Relaxed structures: Fm-3m LiI(100) on F-43m ScNiBi(100)

2 cells of LiI(100) on 2 of ScNiBi(100), with [010] along [001]; the film is strained by +3.8% and +3.8% in the plane and −2.2% along its normal. The learned potential PET-MAD placed the film on the substrate, for up to three pairs of terminations. DFT then relaxed up to 6 Å on each side of the interface, with the rest of the substrate held and the rest of the film rigid, and the same atoms of each slab alone.

The interface (16 Bi, 14 I, 14 Li, 16 Ni and 16 Sc atoms), relaxed in r2SCAN+rVV10:
76
Lattice="4.3807 4.3807 0 -4.3807 4.3807 0 0 0 57.6" pbc="T T F"
Ni 2.183 4.385 7.156
Bi -4.247 4.388 8.194
Bi -0.14 4.391 8.196
Sc 2.189 2.288 8.455
Sc 2.188 6.489 8.457
Ni -0.003 2.195 9.895
Ni -0.003 6.576 9.896
Sc 0 0.002 11.384
Sc -0.003 4.383 11.385
Bi -2.192 2.192 11.462
Bi 2.188 2.194 11.461
Ni -2.19 4.381 12.97
Ni 2.19 4.381 12.97
Bi 0 0 14.519
Sc -2.19 2.19 14.519
Sc 2.19 2.19 14.519
Bi 0 4.381 14.519
Ni 0 2.19 16.068
Ni 0 6.571 16.068
Sc 0 0 17.617
Bi -2.19 2.19 17.617
Bi 2.19 2.19 17.617
Sc 0 4.381 17.617
Ni -2.19 4.381 19.166
Ni 2.19 4.381 19.166
Bi 0 0 20.714
Sc -2.19 2.19 20.714
Sc 2.19 2.19 20.714
Bi 0 4.381 20.714
Ni 0 2.19 22.263
Ni 0 6.571 22.263
Sc 0 0 23.812
Bi -2.19 2.19 23.812
Bi 2.19 2.19 23.812
Sc 0 4.381 23.812
Ni -2.19 4.381 25.361
Ni 2.19 4.381 25.361
Sc -2.19 2.206 26.918
Bi 0.007 4.382 26.888
Bi 4.373 4.382 26.888
Sc -2.191 6.558 26.918
Ni 0 2.192 28.437
Ni 0 6.572 28.438
Sc -4.339 4.383 29.943
Sc -0.041 4.383 29.943
Bi 2.191 2.267 30.03
Bi 2.191 6.5 30.031
Ni -2.191 4.384 31.39
Li 2.152 2.324 32.936
Li 2.156 6.449 32.939
I -4.322 4.38 33.038
I -0.063 4.382 33.038
I 2.187 2.219 35.904
I 2.189 6.563 35.904
Li 0.035 0.109 35.964
Li -0.114 4.447 35.964
I -0.004 0.011 38.829
Li -2.194 2.201 38.829
Li 2.186 2.201 38.829
I -0.004 4.391 38.829
Li -0.004 0.011 41.748
I -2.194 2.201 41.748
I 2.186 2.201 41.748
Li -0.004 4.391 41.748
I -0.004 0.011 44.667
Li -2.194 2.201 44.667
Li 2.186 2.201 44.667
I -0.004 4.391 44.667
I -2.195 2.198 47.526
I 2.186 2.198 47.526
Li 0.015 0.022 47.637
Li 0.015 4.403 47.637
Li -2.188 2.207 50.288
Li 2.193 2.207 50.288
I 0.001 0.007 50.52
I 0.001 4.388 50.52

The strained slab of Fm-3m LiI(100) alone (14 I and 14 Li atoms), relaxed in r2SCAN+rVV10:
28
Lattice="4.3807 4.3807 0 -4.3807 4.3807 0 0 0 30.72" pbc="T T F"
I -4.358 4.384 6.582
I 0.021 4.383 6.584
Li 1.835 2.182 6.843
Li 1.886 6.58 6.844
Li -4.347 4.394 9.46
Li 0.023 4.486 9.473
I -2.167 2.193 9.582
I -2.161 6.57 9.585
I -0.001 0.007 12.447
Li -2.191 2.197 12.447
Li 2.189 2.197 12.447
I -0.001 4.388 12.447
Li -0.001 0.007 15.367
I -2.191 2.197 15.367
I 2.189 2.197 15.367
Li -0.001 4.388 15.367
I -0.001 0.007 18.286
Li -2.191 2.197 18.286
Li 2.189 2.197 18.286
I -0.001 4.388 18.286
I -2.192 2.194 21.145
I 2.189 2.194 21.145
Li 0.018 0.018 21.256
Li 0.018 4.399 21.256
Li -2.185 2.203 23.907
Li 2.196 2.203 23.907
I 0.004 0.003 24.138
I 0.004 4.384 24.138
